Relaxed surfaces of Sc2OB3 (R-3m)

Miller indices refer to the conventional cell with roughly a = 3.2 Å, c = 40.6 Å. A slab's termination, or an adsorbate's site, needn't be the most stable one. Unless it was free, the lattice is the bulk crystal's, which may come from another functional.

A (0001) slab (6 B, 2 O and 4 Sc atoms), relaxed in r2SCAN:
12
Lattice="3.1764 0 0 -1.5882 2.7508 0 0 0 27.3647" pbc="T T F"
O 0 0 7.431
Sc 0 1.834 8.208
B 0 0 10.228
B 1.588 0.917 10.192
Sc 0 1.834 11.906
B 0 0 13.678
B 1.588 0.917 13.687
Sc 0 1.834 15.459
B 1.588 0.917 17.137
B 0 0 17.173
Sc 0 1.834 19.157
O 1.588 0.917 19.933
